Relaxed surfaces of ZnSbAlTe (Pmm2)

Miller indices refer to the conventional cell with roughly a = 4.3 Å, b = 4.3 Å, c = 6.2 Å. A slab's termination, or an adsorbate's site, needn't be the most stable one. Unless it was free, the lattice is the bulk crystal's, which may come from another functional.

A (010) slab (4 Al, 4 Sb, 4 Te and 4 Zn atoms), relaxed in r2SCAN+rVV10 with the first 8 atoms held:
16
Lattice="4.334 0 0 0 6.0824 0 0 0 29.5277" pbc="T T F"
Zn 0 0.042 11.496
Te 2.167 1.655 11.496
Al 2.167 3.259 13.675
Sb 0 4.741 13.675
Zn 0 0.042 15.853
Te 2.167 1.655 15.853
Al 2.167 3.259 18.031
Sb 0 4.741 18.031
Te 2.167 1.839 7.034
Zn 0 0.539 7.69
Al 2.167 3.222 9.281
Sb 0 4.693 9.333
Te 2.167 1.622 20.157
Zn 0 6.004 20.326
Al 2.167 3.67 21.866
Sb 0 4.867 22.711

A (010) slab (8 Al, 8 Sb, 8 Te and 8 Zn atoms), relaxed in r2SCAN+rVV10:
32
Lattice="4.334 0 0 0 12.1647 0 0 0 31.7059" pbc="T T F"
Sb 0 10.997 6.793
Al 2.167 9.884 7.636
Zn 0 0.102 9.185
Te 2.167 1.675 9.174
Te 2.167 7.771 9.351
Zn 0 6.389 9.878
Al 2.167 3.015 11.374
Sb 0 10.803 11.406
Sb 0 4.52 11.553
Al 2.167 9.345 11.636
Zn 0 12.118 13.632
Te 2.167 1.566 13.669
Zn 0 5.997 13.696
Te 2.167 7.624 13.703
Al 2.167 3.157 15.829
Sb 0 10.722 15.815
Sb 0 4.639 15.891
Al 2.167 9.239 15.877
Te 2.167 1.542 18.003
Te 2.167 7.648 18.037
Zn 0 12.08 18.009
Zn 0 6.035 18.074
Al 2.167 3.263 20.07
Sb 0 10.602 20.152
Sb 0 4.72 20.3
Al 2.167 9.097 20.332
Zn 0 0.306 21.828
Te 2.167 1.689 22.355
Zn 0 6.185 22.521
Te 2.167 7.757 22.532
Al 2.167 3.802 24.07
Sb 0 4.914 24.913

A (112) slab (7 Al, 7 Sb, 7 Te and 7 Zn atoms), relaxed in r2SCAN+rVV10 with the first 12 atoms held:
28
Lattice="6.1451 0 0 -0.0318 8.6462 0 0 0 27.3735" pbc="T T F"
Sb 4.633 1.947 11.49
Al 0.016 4.081 11.463
Te 4.617 6.301 11.522
Zn 0 8.528 11.588
Al 3.104 1.898 13.624
Te 1.56 4.118 13.683
Zn 3.088 6.344 13.749
Sb 1.544 8.41 13.652
Te 4.649 1.934 15.845
Sb 4.633 6.226 15.813
Al 0.016 8.36 15.786
Zn 0.032 4.161 15.911
Sb 4.353 6.314 6.893
Te 4.589 1.96 7.061
Zn 5.734 4.284 7.717
Al 5.653 8.38 7.764
Al 3.113 6.245 9.231
Zn 3.179 2.091 9.335
Sb 1.565 4.124 9.335
Te 1.58 8.479 9.393
Sb 1.62 4.03 17.958
Al 3.084 6.214 17.953
Te 1.6 8.463 17.98
Zn 3.269 2.024 18.256
Al 5.758 3.943 19.614
Zn 5.726 8.548 19.668
Te 4.516 6.232 20.198
Sb 4.481 1.907 20.58

A (001) slab (6 Al, 6 Sb, 6 Te and 6 Zn atoms), relaxed in r2SCAN+rVV10 with the first 14 atoms held:
24
Lattice="6.1451 0 0 0.0318 6.145 0 0 0 32.5271" pbc="T T F"
Te 4.617 1.536 11.609
Te 1.56 4.609 11.609
Zn 0 0 13.222
Zn 3.088 3.073 13.222
Sb 1.544 1.536 14.606
Sb 4.633 4.609 14.606
Al 3.073 0 16.088
Al 0.016 3.073 16.088
Te 4.617 1.536 17.691
Te 1.56 4.609 17.691
Zn 0 0 19.305
Zn 3.088 3.073 19.305
Sb 1.544 1.536 20.688
Sb 4.633 4.609 20.688
Zn 0 0 8.184
Sb 1.781 1.772 8.413
Sb 4.396 4.373 8.413
Al 3.073 0 9.942
Al 0.016 3.073 9.942
Al 3.073 0 22.236
Al 0.016 3.073 22.236
Zn 3.088 3.073 22.571
Te 4.689 1.464 23.842
Te 1.488 4.681 23.842

A (010) slab (6 Al, 6 Sb, 6 Te and 6 Zn atoms), relaxed in r2SCAN+rVV10 with the first 8 atoms held:
24
Lattice="4.334 0 0 0 6.0824 0 0 0 38.2406" pbc="T T F"
Zn 0 0.042 15.853
Te 2.167 1.655 15.853
Al 2.167 3.259 18.031
Sb 0 4.741 18.031
Zn 0 0.042 20.209
Te 2.167 1.655 20.209
Al 2.167 3.259 22.388
Sb 0 4.741 22.388
Te 2.167 1.838 7.037
Zn 0 0.539 7.694
Al 2.167 3.223 9.283
Sb 0 4.693 9.336
Zn 0 0.035 11.503
Te 2.167 1.656 11.499
Al 2.167 3.254 13.674
Sb 0 4.735 13.68
Te 2.167 1.637 24.533
Zn 0 0.018 24.588
Al 2.167 3.237 26.685
Sb 0 4.734 26.783
Te 2.167 1.618 28.843
Zn 0 6.014 29.068
Al 2.167 3.662 30.559
Sb 0 4.843 31.432
